Relaxed structures: Pnna BiTaO4(010) on P63/mmc MoSe2(0001)

2 cells of BiTaO4(010) on 6 of MoSe2(0001), with [100] along [1-100]; the film is strained by +1.8% and +0.0% in the plane and −0.2% along its normal. The learned potential PET-MAD placed the film on the substrate, for up to three pairs of terminations. DFT then relaxed up to 6 Å on each side of the interface, with the rest of the substrate held and the rest of the film rigid, and the same atoms of each slab alone.

The interface (16 Bi, 24 Mo, 64 O, 48 Se and 16 Ta atoms), relaxed in r2SCAN+rVV10:
168
Lattice="0 5.733 0 -9.9299 0 0 0 0 64" pbc="T T F"
Se -8.27 0.955 7.774
Se -4.96 0.955 7.774
Se -1.65 0.955 7.774
Se -9.925 3.822 7.774
Se -6.615 3.822 7.774
Se -3.305 3.822 7.774
Mo -9.927 1.91 9.428
Mo -6.617 1.91 9.428
Mo -3.307 1.91 9.428
Mo -8.272 4.777 9.428
Mo -4.962 4.777 9.428
Mo -1.652 4.777 9.428
Se -8.273 0.954 11.077
Se -4.963 0.954 11.077
Se -1.653 0.954 11.077
Se -9.928 3.821 11.077
Se -6.617 3.821 11.077
Se -3.308 3.821 11.077
Se -6.62 1.911 14.362
Se -3.31 1.911 14.362
Se 0 1.911 14.362
Se -8.275 4.777 14.362
Se -4.965 4.777 14.362
Se -1.655 4.777 14.362
Mo -8.275 0.956 16.021
Mo -4.965 0.956 16.021
Mo -1.655 0.956 16.021
Mo -6.62 3.822 16.021
Mo -3.31 3.822 16.021
Mo 0 3.822 16.021
Se -6.62 1.911 17.681
Se -3.31 1.911 17.681
Se 0 1.911 17.681
Se -8.275 4.777 17.681
Se -4.965 4.777 17.681
Se -1.655 4.777 17.681
Se -8.275 0.956 20.925
Se -4.965 0.956 20.925
Se -1.655 0.956 20.925
Se -6.62 3.822 20.925
Se -3.31 3.822 20.925
Se 0 3.822 20.925
Mo -6.62 1.911 22.584
Mo -3.31 1.911 22.584
Mo 0 1.911 22.584
Mo -8.275 4.777 22.584
Mo -4.965 4.777 22.584
Mo -1.655 4.777 22.584
Se -8.275 0.956 24.244
Se -4.965 0.956 24.244
Se -1.655 0.956 24.244
Se -6.62 3.822 24.244
Se -3.31 3.822 24.244
Se 0 3.822 24.244
Se -9.916 1.906 27.505
Se -6.607 1.912 27.501
Se -3.297 1.911 27.503
Se -8.262 4.772 27.508
Se -4.952 4.778 27.51
Se -1.641 4.769 27.504
Mo -1.644 0.944 29.155
Mo -8.256 0.953 29.16
Mo -4.956 0.963 29.16
Mo -9.919 3.818 29.166
Mo -6.608 3.816 29.164
Mo -3.293 3.821 29.164
Se -9.92 1.892 30.803
Se -6.609 1.91 30.83
Se -3.291 1.904 30.811
Se -8.258 4.779 30.82
Se -4.955 4.789 30.81
Se -1.641 4.773 30.83
Bi -9.218 3.135 33.978
Bi -4.246 3.087 33.967
O -8.415 1.179 34.374
O -3.434 1.154 34.384
O -7.33 3.815 34.489
O -2.381 3.808 34.495
O -5.022 4.88 35.55
O -0.059 4.888 35.547
O -5.301 2.265 35.671
O -0.34 2.276 35.672
Ta -4.006 0.644 36.125
Ta -8.967 0.658 36.117
Ta -6.615 3.627 36.272
Ta -1.657 3.621 36.278
O -7.537 5.3 36.826
O -2.574 5.295 36.839
O -7.835 2.339 36.858
O -2.871 2.333 36.866
O -9.794 0.933 37.94
O -4.829 0.93 37.944
O -5.727 3.809 38.056
O -0.763 3.809 38.057
Bi -9.118 2.861 39.147
Bi -4.154 2.861 39.147
Bi -6.34 5.731 39.153
Bi -1.375 5.731 39.153
O -5.669 1.907 40.301
O -0.704 1.907 40.301
O -9.791 4.77 40.303
O -4.826 4.77 40.303
O -7.702 0.604 41.443
O -2.737 0.604 41.443
O -7.755 3.471 41.448
O -2.79 3.471 41.448
Ta -6.485 2.209 42.087
Ta -1.52 2.209 42.087
Ta -8.968 5.074 42.083
Ta -4.003 5.074 42.083
O -5.25 0.624 42.721
O -0.285 0.624 42.721
O -5.242 3.489 42.731
O -0.277 3.489 42.731
O -7.302 1.896 43.867
O -2.337 1.896 43.867
O -8.16 4.769 43.871
O -3.196 4.769 43.871
Bi -8.823 2.853 45.017
Bi -3.858 2.853 45.017
Bi -6.635 5.721 45.018
Bi -1.67 5.721 45.018
O -8.154 0.942 46.168
O -3.189 0.942 46.168
O -7.306 3.814 46.167
O -2.341 3.814 46.167
O -5.227 2.241 47.31
O -0.262 2.241 47.31
O -5.268 5.106 47.313
O -0.303 5.106 47.313
Ta -8.97 0.64 47.951
Ta -4.005 0.64 47.951
Ta -6.489 3.507 47.951
Ta -1.524 3.507 47.951
O -7.744 2.234 48.588
O -2.779 2.234 48.588
O -7.717 5.102 48.593
O -2.752 5.102 48.593
O -9.782 0.952 49.736
O -4.817 0.952 49.736
O -5.678 3.812 49.736
O -0.713 3.812 49.736
Bi -9.118 2.861 50.881
Bi -4.154 2.861 50.881
Bi -6.34 5.731 50.888
Bi -1.375 5.731 50.888
O -9.739 4.794 51.974
O -4.774 4.794 51.974
O -5.651 1.903 52.078
O -0.686 1.903 52.078
O -7.758 0.704 53.14
O -2.793 0.704 53.14
O -7.755 3.513 53.123
O -2.79 3.513 53.123
Ta -8.857 5.045 53.764
Ta -3.892 5.045 53.764
Ta -6.482 2.295 53.855
Ta -1.517 2.295 53.855
O -5.323 0.531 54.406
O -0.358 0.531 54.406
O -5.254 3.579 54.394
O -0.29 3.579 54.394
O -8.035 4.908 55.508
O -3.07 4.908 55.508
O -7.111 1.888 55.643
O -2.146 1.888 55.643
Bi -6.33 0.058 56.206
Bi -1.365 0.058 56.206

The strained slab of Pnna BiTaO4(010) alone (16 Bi, 64 O and 16 Ta atoms), relaxed in r2SCAN+rVV10:
96
Lattice="0 5.733 0 -9.9299 0 0 0 0 35.84" pbc="T T F"
Bi -9.197 3.033 6.851
Bi -4.232 3.033 6.851
O -8.387 1.121 7.295
O -3.422 1.121 7.295
O -7.371 3.781 7.423
O -2.406 3.781 7.423
O -5.074 4.903 8.457
O -0.109 4.903 8.457
O -5.261 2.286 8.57
O -0.296 2.286 8.57
Ta -8.974 0.618 9.04
Ta -4.009 0.618 9.04
Ta -6.617 3.6 9.193
Ta -1.652 3.6 9.193
O -7.782 2.271 9.787
O -2.817 2.271 9.787
O -7.59 5.229 9.776
O -2.625 5.229 9.776
O -9.804 0.95 10.843
O -4.839 0.95 10.843
O -5.72 3.821 10.966
O -0.755 3.821 10.966
Bi -6.337 0.016 12.062
Bi -1.372 0.016 12.062
Bi -9.116 2.879 12.055
Bi -4.151 2.879 12.055
O -5.667 1.925 13.21
O -0.702 1.925 13.21
O -9.789 4.787 13.212
O -4.824 4.787 13.212
O -7.699 0.622 14.351
O -2.734 0.622 14.351
O -7.752 3.489 14.357
O -2.787 3.489 14.357
Ta -6.482 2.227 14.996
Ta -1.517 2.227 14.996
Ta -8.965 5.092 14.991
Ta -4 5.092 14.991
O -5.247 0.641 15.629
O -0.282 0.641 15.629
O -5.239 3.507 15.64
O -0.274 3.507 15.64
O -7.299 1.913 16.776
O -2.334 1.913 16.776
O -8.158 4.787 16.779
O -3.193 4.787 16.779
Bi -6.632 0.005 17.926
Bi -1.667 0.005 17.926
Bi -8.82 2.871 17.925
Bi -3.855 2.871 17.925
O -8.151 0.96 19.076
O -3.186 0.96 19.076
O -7.303 3.832 19.076
O -2.338 3.832 19.076
O -5.224 2.258 20.218
O -0.26 2.258 20.218
O -5.265 5.123 20.221
O -0.3 5.123 20.221
Ta -8.968 0.658 20.859
Ta -4.003 0.658 20.859
Ta -6.486 3.525 20.86
Ta -1.521 3.525 20.86
O -7.741 2.251 21.496
O -2.776 2.251 21.496
O -7.714 5.119 21.501
O -2.749 5.119 21.501
O -9.78 0.97 22.645
O -4.815 0.97 22.645
O -5.675 3.83 22.645
O -0.71 3.83 22.645
Bi -6.337 0.016 23.796
Bi -1.372 0.016 23.796
Bi -9.116 2.879 23.79
Bi -4.151 2.879 23.79
O -9.736 4.812 24.883
O -4.771 4.812 24.883
O -5.648 1.921 24.987
O -0.683 1.921 24.987
O -7.755 0.721 26.048
O -2.79 0.721 26.048
O -7.752 3.53 26.031
O -2.787 3.53 26.031
Ta -8.854 5.063 26.672
Ta -3.889 5.063 26.672
Ta -6.479 2.312 26.764
Ta -1.514 2.312 26.764
O -5.32 0.548 27.315
O -0.355 0.548 27.315
O -5.252 3.597 27.302
O -0.287 3.597 27.302
O -8.032 4.926 28.417
O -3.067 4.926 28.417
O -7.109 1.906 28.551
O -2.144 1.906 28.551
Bi -6.327 0.076 29.114
Bi -1.362 0.076 29.114
